Relaxed surfaces of V5O9 (C2/c)

Miller indices refer to the conventional cell with roughly a = 9.6 Å, b = 5.0 Å, c = 12.5 Å, beta = 93.6°. A slab's termination, or an adsorbate's site, needn't be the most stable one. Unless it was free, the lattice is the bulk crystal's, which may come from another functional.

A (312) slab (90 O and 50 V atoms, net moment 70 μB), relaxed in r2SCAN:
140
Lattice="8.9587 0 0 -1.1882 13.559 0 0 0 26.7972" pbc="T T F"
O 5.942 5.316 6.935
O 1.733 3.338 7.456
O -0.183 10.813 7.478
O 2.377 12.405 7.54
O 8.447 1.634 7.707
O 4.207 2.261 7.688
O 5.993 0.19 7.769
O 2.038 0.674 8.046
V 4.127 0.391 8.111
V 0.606 12.37 8.134
O 6.824 8.802 8.307
V 7.264 10.752 8.407
V 0.973 2.149 8.462
V 3.3 3.463 8.466
V 5.761 5.621 8.477
O 5.361 10.802 8.539
O 7.529 12.691 8.489
V 7.376 0.532 8.658
O 4.564 6.963 8.755
V 2.441 7.22 8.901
O 3.078 9.016 8.89
V 4.955 8.97 8.89
O 2.467 5.264 9.232
O 4.833 4.388 9.343
O 0.678 7.58 9.254
O 7.205 6.115 9.425
V 7.903 7.919 9.48
O 0.092 3.49 9.629
O 6.738 1.88 9.808
O 2.483 2.677 9.812
O 4.348 0.35 9.912
O 0.746 12.335 10.025
O 0.191 0.989 10.185
O 7.38 10.86 10.245
O 5.819 12.995 10.359
V 5.432 11.114 10.534
V -1.037 12.745 10.546
V 3.924 5.727 10.615
O 5.039 9.149 10.637
V 1.517 4.186 10.675
O 2.796 7.306 10.859
V 3.019 9.359 10.911
O 3.458 11.27 10.909
V 8.201 2.462 10.998
V 5.839 0.833 11.156
O 1.241 9.471 11.201
V 2.22 12.788 11.168
O 0.378 5.624 11.429
V 7.262 5.827 11.41
V 0.932 7.482 11.413
O 7.871 7.759 11.38
O 5.395 6.106 11.665
O 7.221 3.994 11.834
O 2.969 4.68 11.889
O 4.895 2.289 12.082
O 0.662 3.187 12.107
O 2.603 0.618 12.213
O 7.283 1.459 12.288
O -0.909 12.619 12.383
O 5.646 11.202 12.511
O 3.799 13.268 12.508
O 3.247 9.57 12.836
O 1.715 11.694 12.896
V 3.771 11.388 13.067
V 6.353 2.893 13.236
V -0.089 4.505 13.213
O 0.915 7.879 13.204
V 1.378 9.811 13.173
V 4.072 1.254 13.399
O 7.575 6.045 13.361
V 7.958 8.033 13.399
O -0.619 10.021 13.436
V 5.579 6.255 13.625
O 6.042 8.188 13.594
V 7.045 11.561 13.584
V 0.604 13.173 13.561
V 3.186 4.678 13.73
O 5.242 4.373 13.901
O 3.71 6.497 13.961
O 3.157 2.799 14.29
O 1.311 4.864 14.287
O 7.866 3.448 14.415
O 0.862 1.049 14.509
O 5.542 1.889 14.585
O 3.25 0.219 14.715
O 6.294 12.88 14.69
O 3.987 11.386 14.909
O -0.264 12.073 14.963
O 1.562 9.961 15.133
O 8.044 8.307 15.417
V 6.024 8.585 15.384
V -0.305 10.24 15.387
O 6.578 10.443 15.368
V 2.306 1.674 15.641
V 4.736 3.279 15.63
O 5.715 6.595 15.596
V 8.903 0.046 15.799
O 3.498 4.796 15.889
V 3.938 6.708 15.886
O 4.16 8.76 15.938
V 5.44 11.881 16.123
O 1.918 6.918 16.16
V 3.032 10.34 16.182
V 7.994 3.322 16.251
V 1.525 4.953 16.263
O 1.138 3.072 16.438
O 7.954 1.519 16.612
O -0.424 5.207 16.552
O 6.211 3.732 16.772
O 3.797 2.157 16.885
O 1.407 0.628 16.989
O 4.474 13.389 16.985
O 6.865 12.576 17.168
V 8.012 8.148 17.317
O -0.248 9.952 17.372
O 6.279 8.486 17.543
O 2.124 11.678 17.454
O 4.489 10.802 17.566
V 2.002 7.096 17.907
O 3.879 7.051 17.907
V 4.516 8.846 17.896
O 2.393 9.104 18.042
V 0.769 1.975 18.139
V 7.172 0.359 18.336
O 8.386 3.375 18.308
O 1.596 5.265 18.259
V 1.195 10.446 18.32
V 3.657 12.604 18.331
V -0.307 5.315 18.39
O 0.133 7.264 18.49
V 4.018 2.117 18.686
V 6.35 3.697 18.663
O 6.106 1.834 18.751
O 2.152 2.317 19.029
O 3.938 0.247 19.11
O 8.657 0.874 19.09
O 4.58 3.662 19.258
O 7.14 5.253 19.319
O 5.224 12.729 19.341
O 1.014 10.751 19.862

A (100) slab (54 O and 30 V atoms, net moment 42 μB), relaxed in r2SCAN:
84
Lattice="4.9318 0 0 0 12.1218 0 0 0 28.9903" pbc="T T F"
O 3.267 2.332 7.289
O 1.665 8.393 7.289
O 0.755 1.04 7.916
O 4.177 7.101 7.916
V 4.66 2.646 8.155
V 0.272 8.707 8.155
O 1.647 5.741 8.585
O 3.285 11.801 8.585
V 2.349 1.392 8.815
V 2.583 7.452 8.815
O 4.154 4.275 9.098
O 0.778 10.336 9.098
O 1.543 3.032 9.443
O 3.389 9.093 9.443
V 4.92 0.003 9.452
V 0.012 6.064 9.452
O 4.125 1.813 9.794
O 0.807 7.874 9.794
V 2.433 4.681 10.045
V 2.498 10.742 10.045
O 1.575 0.327 10.315
O 3.357 6.388 10.315
V 4.912 3.344 10.853
O 0.833 5.039 10.937
V 0.02 9.405 10.853
O 4.099 11.1 10.937
O 3.215 3.746 11.616
O 1.717 9.806 11.616
O 0.744 2.593 12.336
O 4.188 8.654 12.336
O 3.272 1.308 13.018
O 1.66 7.368 13.018
V 2.43 3.011 13.112
V 2.502 9.072 13.112
O 4.078 6.011 13.631
O 0.854 12.072 13.631
V 4.904 1.667 13.909
V 0.028 7.727 13.909
O 1.677 4.534 14.128
O 3.255 10.595 14.128
V 2.466 0.277 14.495
O 4.011 3.307 14.495
V 2.466 6.338 14.495
O 0.921 9.368 14.495
O 1.677 2.08 14.862
O 3.255 8.141 14.862
V 4.904 4.948 15.081
V 0.028 11.009 15.081
O 4.078 0.604 15.359
O 0.854 6.664 15.359
V 2.43 3.603 15.879
V 2.502 9.664 15.879
O 3.272 5.307 15.972
O 1.66 11.368 15.972
O 0.744 4.021 16.654
O 4.188 10.082 16.654
O 3.215 2.869 17.375
O 1.717 8.93 17.375
O 0.833 1.575 18.054
V 4.912 3.27 18.138
O 4.099 7.636 18.054
V 0.02 9.331 18.138
O 3.357 0.227 18.676
O 1.575 6.288 18.676
V 2.433 1.933 18.946
V 2.498 7.994 18.946
O 4.125 4.801 19.196
O 0.807 10.862 19.196
V 0.012 0.55 19.538
O 1.543 3.582 19.547
V 4.92 6.611 19.538
O 3.389 9.643 19.547
O 4.154 2.339 19.892
O 0.778 8.4 19.892
V 2.349 5.223 20.175
V 2.583 11.284 20.175
O 1.647 0.874 20.405
O 3.285 6.935 20.405
V 4.66 3.968 20.836
V 0.272 10.029 20.836
O 0.755 5.574 21.075
O 4.177 11.635 21.075
O 3.267 4.282 21.701
O 1.665 10.343 21.701

A (10-1) slab (54 O and 30 V atoms, net moment 42 μB), relaxed in r2SCAN:
84
Lattice="4.9318 0 0 0 15.351 0 0 0 26.5122" pbc="T T F"
O 3.488 6.698 7.566
O 0.786 7.923 7.939
O 1.672 0.099 8.065
O 4.258 1.659 8.431
O 3.278 9.36 8.396
V 2.381 7.69 8.649
O 1.754 3.188 8.727
V 4.733 6.325 8.738
O 0.75 10.866 8.799
V 2.416 13.909 9
O 3.157 12.25 9.115
V 0.21 0.178 9.246
V 2.554 1.539 9.198
O 4.232 4.622 9.172
O 1.607 5.944 9.252
V 0.004 9.156 9.333
O 0.657 13.68 9.514
V 0.102 2.966 9.718
V 2.358 10.476 9.71
O 4.022 7.377 9.911
O 3.409 15.094 9.881
V 2.443 4.466 10.008
V 4.854 12.038 10.074
O 1.617 8.729 10.17
O 0.995 1.226 10.389
O 3.307 2.648 10.687
O 4.106 10.244 10.747
O 0.967 3.806 11.208
O 1.501 11.38 11.261
O 3.269 4.954 11.763
O 4.107 12.573 11.81
O 0.851 6.366 12.389
O 1.616 14.016 12.382
V 2.565 3.067 12.462
V 4.843 10.718 12.53
O 4.158 0.107 12.812
V 0.026 4.614 12.762
V 2.409 12.25 12.792
O 3.253 7.786 12.878
O 1.773 1.535 13.127
O 0.696 9.182 13.191
O 4.236 2.872 13.321
V 2.466 6.027 13.256
V 0 13.702 13.256
O 3.159 10.519 13.385
O 1.679 4.268 13.634
O 0.774 11.947 13.7
V 2.522 15.155 13.72
V 4.905 7.44 13.75
V 0.089 1.336 13.982
O 4.081 5.688 14.123
V 2.366 8.987 14.05
O 3.316 13.389 14.13
O 1.663 7.1 14.749
O 0.825 14.831 14.703
O 3.431 0.674 15.251
O 3.964 8.248 15.305
O 0.826 1.81 15.765
O 1.624 9.406 15.825
O 3.937 10.828 16.123
O 3.315 3.325 16.342
V 0.077 0.016 16.438
V 2.489 7.588 16.504
O 0.91 4.677 16.601
O 1.523 12.311 16.631
V 2.574 1.577 16.802
V 4.83 9.088 16.794
O 4.275 13.725 16.998
V 4.928 2.897 17.179
O 3.325 6.109 17.26
O 0.7 7.431 17.341
V 2.377 10.515 17.314
V 4.722 11.876 17.266
O 1.775 15.154 17.397
V 2.516 13.496 17.512
O 4.182 1.187 17.713
V 0.199 5.728 17.775
O 3.178 8.866 17.785
V 2.551 4.363 17.864
O 1.653 2.693 18.116
O 0.674 10.395 18.082
O 3.259 11.955 18.447
O 4.146 4.131 18.573
O 1.444 5.355 18.946

A (40-1) slab (90 O and 50 V atoms, net moment 70 μB), relaxed in r2SCAN with the first 65 atoms held:
140
Lattice="4.9318 0 0 2.4659 24.4922 0 0 0 29.0872" pbc="T T F"
O 3.196 3.213 11.819
O 6.541 17.653 11.764
O 4.137 16.103 11.943
V 4.992 20.746 11.878
O 1.543 14.827 12.047
V 4.992 8.908 12.215
O 4.137 13.552 12.15
O 0.73 1.949 12.274
O 1.609 12.002 12.329
V 2.501 19.281 12.378
O 3.263 0.544 12.687
O 4.135 10.549 12.655
V 4.932 17.793 12.671
V 2.431 16.305 12.963
O 3.323 23.583 13.012
V 2.406 2.185 13.127
O 1.736 9.144 13.067
O 5.726 22.033 13.191
O 3.389 20.758 13.295
O 5.726 19.483 13.399
O 4.202 7.88 13.523
V 4.872 14.839 13.463
V 4.897 0.719 13.627
O 3.323 17.933 13.578
O 1.669 6.475 13.935
O 5.729 16.48 13.903
V 4.932 23.724 13.919
V 2.501 22.236 14.212
O 4.075 5.022 14.261
O 3.196 15.075 14.316
O 1.672 3.472 14.44
V 2.526 8.116 14.376
O 4.009 2.197 14.544
O 1.672 0.922 14.648
V 4.992 20.77 14.712
O 5.662 13.811 14.771
O 6.541 23.864 14.827
V 4.967 6.65 14.875
V 2.466 5.162 15.168
O 3.263 12.406 15.184
O 4.135 22.411 15.152
V 4.897 3.674 15.461
O 5.789 10.953 15.509
V 2.406 14.047 15.624
O 6.668 21.006 15.564
O 3.26 9.403 15.688
O 0.923 8.128 15.792
O 3.26 6.852 15.896
V 2.406 2.209 15.96
O 4.202 19.742 16.02
O 0.857 5.302 16.075
V 4.897 12.581 16.124
O 3.263 3.849 16.4
V 2.466 11.093 16.416
O 6.601 18.337 16.433
V 4.967 9.605 16.709
O 0.73 2.444 16.813
O 4.075 16.884 16.758
O 1.672 15.334 16.937
V 2.526 19.978 16.873
O 4.009 14.059 17.041
O 1.672 12.783 17.145
V 2.526 8.14 17.209
O 3.196 1.181 17.268
O 4.075 11.233 17.324
O 3.288 2.651 7.314
O 0.756 1.272 7.643
O 5.714 24.274 8.113
V 4.671 2.817 8.203
O 3.258 22.744 8.369
O 1.669 8.652 8.523
O 5.876 21.53 8.623
V 2.332 1.394 8.651
O 4.181 7.259 8.867
V 2.537 24.466 8.928
V 4.945 22.839 9.139
O 1.644 5.787 9.241
O 4.146 4.239 9.435
V 5.207 8.78 9.435
O 1.532 2.948 9.527
O 4.127 1.689 9.63
V 2.584 7.418 9.822
O 3.271 14.569 9.781
O 1.545 0.148 9.94
V 2.389 21.82 9.878
V 4.941 5.923 10.144
O 5.706 13.187 10.142
O 6.508 23.284 10.339
V 2.428 4.438 10.449
O 3.315 11.731 10.509
O 4.098 21.804 10.624
O 5.733 10.179 10.701
V 4.671 14.702 10.692
O 3.4 8.893 10.775
O 0.813 7.62 10.866
V 4.887 2.984 10.98
O 6.672 20.492 11.014
O 3.36 6.057 11.061
V 2.372 13.357 11.09
O 0.82 4.617 11.391
V 4.944 11.85 11.427
O 4.138 19.101 11.426
V 2.525 10.381 11.713
V 4.988 18.498 17.37
O 1.675 9.78 17.672
V 2.475 17.035 17.661
O 3.269 24.295 17.71
V 4.839 15.525 17.999
O 5.798 22.811 18.009
V 4.865 1.446 18.12
O 4.218 8.398 18.12
O 3.267 21.257 18.224
O 5.863 19.982 18.316
V 2.205 14.185 18.394
O 3.264 18.702 18.385
O 1.814 6.989 18.522
O 5.781 17.151 18.58
V 4.889 24.402 18.608
O 3.98 5.544 18.845
O 3.24 15.698 18.946
V 2.457 22.966 18.957
O 1.483 4.032 19.075
V 4.969 7.019 19.058
O 5.736 14.313 19.309
V 5.046 21.458 19.262
O 4.047 2.696 19.489
O 1.492 1.384 19.645
V 2.258 5.441 19.599
V 2.724 20.096 19.646
O 4.099 0.117 19.667
O 4.096 23.076 19.844
O 6.631 21.618 20.225
V 4.866 4.379 20.307
O 0.775 6.095 20.615
O 4.113 20.223 20.56
V 2.441 2.721 20.687
V 4.781 1.508 20.854
O 3.094 4.556 21.038
O 0.736 3.087 21.485
O 3.184 1.727 21.866

A (101) slab (54 O and 30 V atoms, net moment 42 μB), relaxed in r2SCAN:
84
Lattice="4.9318 0 0 0 16.2014 0 0 0 25.8849" pbc="T T F"
O 1.557 8.093 7.256
O 1.318 2.672 7.392
O 1.009 16.14 7.469
V 2.1 1.152 8.03
V 0.094 8.511 7.986
O 3.92 1.56 8.336
O 3.489 9.622 8.296
V 4.894 3.12 8.47
O 3.485 4.277 8.585
O 4.175 7.04 8.599
O 4.194 12.299 8.703
O 3.292 15.335 8.722
V 2.543 7.922 9.013
V 4.798 16.084 8.983
V 3.207 10.98 9.441
O 0.867 8.802 9.614
O 1.51 0.908 9.71
O 0.843 3.749 9.93
O 1.695 6.364 9.951
O 1.74 11.853 9.951
O 0.855 14.593 9.952
V 2.587 4.601 10.05
V 0.119 12.873 10.129
V 4.924 7.269 10.54
V 2.472 15.564 10.522
O 3.267 8.175 10.819
O 4.153 0.123 10.877
O 4.01 5.654 11.061
O 4.133 11.342 11.081
O 3.435 13.88 11.05
O 3.284 3.232 11.152
V 0.054 4.024 11.669
V 2.505 12.367 11.782
V 2.42 6.77 11.894
V 0.054 15.009 11.945
O 1.68 5.013 12.127
O 0.754 13.153 12.12
O 0.715 7.592 12.286
O 1.75 15.773 12.323
O 1.647 10.647 12.434
O 0.803 2.516 12.45
V 2.466 3.359 12.942
V 0 11.46 12.942
O 4.129 4.202 13.435
O 3.285 12.272 13.451
O 3.181 7.146 13.562
O 4.216 15.327 13.599
O 3.252 1.704 13.758
O 4.177 9.766 13.765
V 4.878 7.91 13.94
V 2.511 16.15 13.991
V 2.427 10.552 14.103
V 4.877 2.693 14.216
O 1.647 3.486 14.733
O 0.922 1.064 14.824
O 1.497 9.04 14.835
O 0.799 11.577 14.804
O 0.779 6.595 15.008
O 1.664 14.744 15.066
V 0.008 15.65 15.345
V 2.46 7.355 15.363
V 2.345 2.117 15.835
V 4.813 10.046 15.756
O 3.237 0.354 15.934
O 4.077 8.326 15.933
O 3.191 11.066 15.934
O 4.089 2.969 15.955
O 3.422 5.81 16.175
O 4.065 14.117 16.27
V 1.725 11.94 16.444
V 0.134 6.835 16.901
V 2.389 14.997 16.871
O 1.64 7.584 17.163
O 0.738 10.621 17.182
O 1.447 2.441 17.3
O 0.757 15.879 17.285
V 0.038 3.598 17.415
O 1.012 5.158 17.549
O 1.443 13.298 17.589
V 2.832 5.566 17.855
V 4.838 14.408 17.899
O 3.923 6.78 18.416
O 3.614 4.046 18.493
O 3.375 14.826 18.628
